Relaxed structures: Fm-3m MnSe(100) on P-4m2 CdZnTe2(100) [zincblende (110)]

3 cells of MnSe(100) on 3 of CdZnTe2(100), with [01-1] along [011]; the film is strained by +1.9% and −4.8% in the plane and +0.9% along its normal. The learned potential PET-MAD placed the film on the substrate, for up to three pairs of terminations. DFT then relaxed up to 6 Å on each side of the interface, with the rest of the substrate held and the rest of the film rigid, and the same atoms of each slab alone.

The strained slab of Fm-3m MnSe(100) alone (54 Mn and 54 Se atoms), relaxed in r2SCAN+rVV10:
108
Lattice="4.4305 6.3806 0 -8.861 6.3806 0 0 0 35.84" pbc="T T F"
Se -0.436 4.339 6.897
Se -3.389 6.464 6.897
Se 1.78 7.528 6.897
Se -6.343 8.591 6.897
Se -1.174 9.655 6.896
Se -4.128 11.782 6.896
Mn -0.056 1.702 7.171
Mn -3.01 3.828 7.172
Mn 2.159 4.891 7.171
Mn -5.963 5.955 7.171
Mn -0.794 7.019 7.171
Mn -3.748 9.145 7.171
Mn -0.465 4.306 9.62
Mn -3.418 6.433 9.619
Mn 1.751 7.496 9.62
Mn -6.372 8.56 9.621
Mn -1.204 9.623 9.62
Mn -4.157 11.751 9.618
Se -0.089 1.658 9.769
Se -3.043 3.785 9.769
Se 2.126 4.848 9.769
Se -5.996 5.912 9.769
Se -0.828 6.975 9.769
Se -3.781 9.102 9.769
Mn -0.077 1.674 12.475
Mn -3.03 3.801 12.475
Se -0.446 4.333 12.475
Mn 2.139 4.865 12.475
Mn -5.984 5.928 12.475
Se -3.399 6.46 12.475
Mn -0.815 6.992 12.475
Se 1.769 7.523 12.475
Se -6.353 8.587 12.475
Mn -3.769 9.118 12.475
Se -1.184 9.65 12.475
Se -4.138 11.777 12.475
Se -0.079 1.671 15.199
Se -3.033 3.797 15.199
Mn -0.449 4.329 15.199
Se 2.136 4.861 15.199
Se -5.987 5.924 15.199
Mn -3.402 6.456 15.199
Se -0.818 6.988 15.199
Mn 1.767 7.519 15.199
Mn -6.356 8.583 15.199
Se -3.771 9.115 15.199
Mn -1.187 9.646 15.199
Mn -4.141 11.773 15.199
Mn -0.082 1.667 17.923
Mn -3.036 3.794 17.923
Se -0.451 4.325 17.923
Mn 2.133 4.857 17.923
Mn -5.989 5.92 17.923
Se -3.405 6.452 17.923
Mn -0.82 6.984 17.923
Se 1.764 7.516 17.923
Se -6.358 8.579 17.923
Mn -3.774 9.111 17.923
Se -1.19 9.643 17.923
Se -4.143 11.769 17.923
Se -0.085 1.663 20.646
Se -3.038 3.79 20.646
Mn -0.454 4.322 20.646
Se 2.131 4.853 20.646
Se -5.992 5.917 20.646
Mn -3.407 6.448 20.646
Se -0.823 6.98 20.646
Mn 1.761 7.512 20.646
Mn -6.361 8.575 20.646
Se -3.777 9.107 20.646
Mn -1.192 9.639 20.646
Mn -4.146 11.766 20.646
Mn -0.087 1.659 23.37
Mn -3.041 3.786 23.37
Se -0.457 4.318 23.37
Mn 2.128 4.849 23.37
Mn -5.995 5.913 23.37
Se -3.41 6.445 23.37
Mn -0.826 6.976 23.37
Se 1.759 7.508 23.37
Se -6.364 8.572 23.37
Mn -3.779 9.103 23.37
Se -1.195 9.635 23.37
Se -4.149 11.762 23.37
Se -0.086 1.66 26.09
Se -3.04 3.787 26.09
Se 2.129 4.85 26.09
Se -5.994 5.913 26.09
Se -0.825 6.977 26.09
Se -3.779 9.104 26.09
Mn -0.455 4.322 26.212
Mn -3.408 6.449 26.212
Mn 1.76 7.512 26.214
Mn -6.362 8.576 26.212
Mn -1.193 9.639 26.214
Mn -4.147 11.765 26.214
Mn -0.087 1.662 28.745
Mn -3.041 3.789 28.745
Mn 2.128 4.851 28.746
Mn -5.994 5.915 28.745
Mn -0.826 6.978 28.746
Mn -3.779 9.105 28.746
Se -0.456 4.315 28.977
Se -3.409 6.442 28.977
Se 1.76 7.506 28.977
Se -6.363 8.569 28.977
Se -1.194 9.633 28.977
Se -4.147 11.76 28.977

The interface (15 Cd, 54 Mn, 54 Se, 30 Te and 15 Zn atoms), relaxed in r2SCAN+rVV10:
168
Lattice="4.4305 6.3806 0 -8.861 6.3806 0 0 0 60.48" pbc="T T F"
Te -2.219 4.465 7.466
Te 2.211 4.465 7.466
Te -2.219 10.846 7.466
Cd -4.434 5.92 8.185
Cd -0.004 5.92 8.185
Cd -4.434 12.3 8.185
Te -0.003 1.747 9.831
Zn -2.218 3.23 9.772
Zn 2.213 3.23 9.772
Te -4.434 8.128 9.831
Te -0.003 8.128 9.831
Zn -2.218 9.61 9.772
Cd 0 0 12.035
Te -2.215 4.653 12.035
Te 2.215 4.653 12.035
Cd -4.43 6.381 12.035
Cd 0 6.381 12.035
Te -2.215 11.034 12.035
Te 0 1.727 14.251
Zn -2.215 3.19 14.251
Zn 2.215 3.19 14.251
Te -4.431 8.108 14.251
Te 0 8.108 14.251
Zn -2.215 9.571 14.251
Cd 0 0 16.466
Te -2.215 4.653 16.466
Te 2.215 4.653 16.466
Cd -4.43 6.381 16.466
Cd 0 6.381 16.466
Te -2.215 11.034 16.466
Te 0 1.727 18.681
Zn -2.215 3.19 18.681
Zn 2.215 3.19 18.681
Te -4.431 8.108 18.681
Te 0 8.108 18.681
Zn -2.215 9.571 18.681
Cd 0 0 20.896
Te -2.215 4.653 20.896
Te 2.215 4.653 20.896
Cd -4.43 6.381 20.896
Cd 0 6.381 20.896
Te -2.215 11.034 20.896
Te -0.018 1.686 23.144
Zn -2.22 3.178 23.077
Te 0.001 8.084 23.129
Zn -6.652 9.526 23.069
Zn -2.224 9.54 23.07
Te -4.431 8.057 23.174
Te -2.218 11.085 25.233
Te 2.188 4.622 25.277
Te -2.202 4.703 25.256
Cd 0.03 6.431 25.433
Cd 4.39 6.378 25.432
Cd -4.424 6.417 25.522
Zn -2.216 2.763 26.971
Zn -2.217 9.188 26.993
Zn -6.695 9.103 27.061
Te -0.009 8.038 27.722
Te -0.06 1.545 27.76
Te -4.424 8.061 27.818
Se -0.974 3.353 30.927
Se -3.937 5.386 30.881
Se -4.662 10.768 30.856
Se 1.247 6.482 30.952
Se -6.877 7.573 30.973
Mn -4.294 8.085 31.024
Se -1.726 8.634 30.975
Mn -0.591 0.682 31.067
Mn -3.551 2.771 31.164
Mn 1.635 3.866 31.216
Mn -6.506 4.936 31.203
Mn -1.341 6.004 31.188
Mn -1.003 3.272 33.645
Mn -3.956 5.417 33.609
Mn -4.692 10.726 33.599
Se -0.617 0.631 33.73
Mn 1.23 6.479 33.651
Mn -6.894 7.537 33.671
Se -4.317 8.076 33.719
Mn -1.746 8.591 33.673
Se -3.58 2.763 33.765
Se 1.596 3.827 33.784
Se -6.533 4.884 33.778
Se -1.363 5.943 33.774
Mn -0.609 0.655 36.452
Mn -3.562 2.782 36.452
Se -0.978 3.314 36.452
Mn 1.607 3.846 36.452
Mn -6.516 4.909 36.452
Se -3.932 5.441 36.452
Mn -1.347 5.973 36.452
Se 1.237 6.504 36.452
Se -6.885 7.568 36.452
Mn -4.301 8.1 36.452
Se -1.716 8.631 36.452
Se -4.67 10.758 36.452
Se -0.611 0.652 39.175
Se -3.565 2.779 39.175
Mn -0.981 3.31 39.175
Se 1.604 3.842 39.175
Se -6.519 4.905 39.175
Mn -3.934 5.437 39.175
Se -1.35 5.969 39.175
Mn 1.235 6.501 39.175
Mn -6.888 7.564 39.175
Se -4.303 8.096 39.175
Mn -1.719 8.627 39.175
Mn -4.673 10.754 39.175
Mn -0.614 0.648 41.899
Mn -3.568 2.775 41.899
Se -0.983 3.306 41.899
Mn 1.601 3.838 41.899
Mn -6.521 4.902 41.899
Se -3.937 5.433 41.899
Mn -1.352 5.965 41.899
Se 1.232 6.497 41.899
Se -6.89 7.56 41.899
Mn -4.306 8.092 41.899
Se -1.722 8.624 41.899
Se -4.675 10.751 41.899
Se -0.617 0.644 44.622
Se -3.57 2.771 44.622
Mn -0.986 3.303 44.622
Se 1.599 3.834 44.622
Se -6.524 4.898 44.622
Mn -3.939 5.429 44.622
Se -1.355 5.961 44.622
Mn 1.229 6.493 44.622
Mn -6.893 7.556 44.622
Se -4.309 8.088 44.622
Mn -1.724 8.62 44.622
Mn -4.678 10.747 44.622
Mn -0.619 0.64 47.346
Mn -3.573 2.767 47.346
Se -0.989 3.299 47.346
Mn 1.596 3.83 47.346
Mn -6.527 4.894 47.346
Se -3.942 5.426 47.346
Mn -1.358 5.957 47.346
Se 1.227 6.489 47.346
Se -6.896 7.553 47.346
Mn -4.311 8.084 47.346
Se -1.727 8.616 47.346
Se -4.681 10.743 47.346
Se -0.618 0.641 50.066
Se -3.572 2.768 50.066
Se 1.597 3.831 50.066
Se -6.526 4.895 50.066
Se -1.357 5.958 50.066
Se -4.311 8.085 50.066
Mn -0.987 3.303 50.188
Mn -3.94 5.43 50.188
Mn 1.228 6.493 50.19
Mn -6.894 7.557 50.188
Mn -1.725 8.62 50.19
Mn -4.679 10.746 50.19
Mn -0.619 0.643 52.722
Mn -3.573 2.77 52.722
Mn 1.596 3.833 52.723
Mn -6.527 4.897 52.722
Mn -1.358 5.959 52.723
Mn -4.311 8.086 52.723
Se -0.988 3.296 52.953
Se -3.941 5.423 52.953
Se 1.228 6.487 52.953
Se -6.895 7.55 52.953
Se -1.726 8.614 52.953
Se -4.679 10.741 52.953
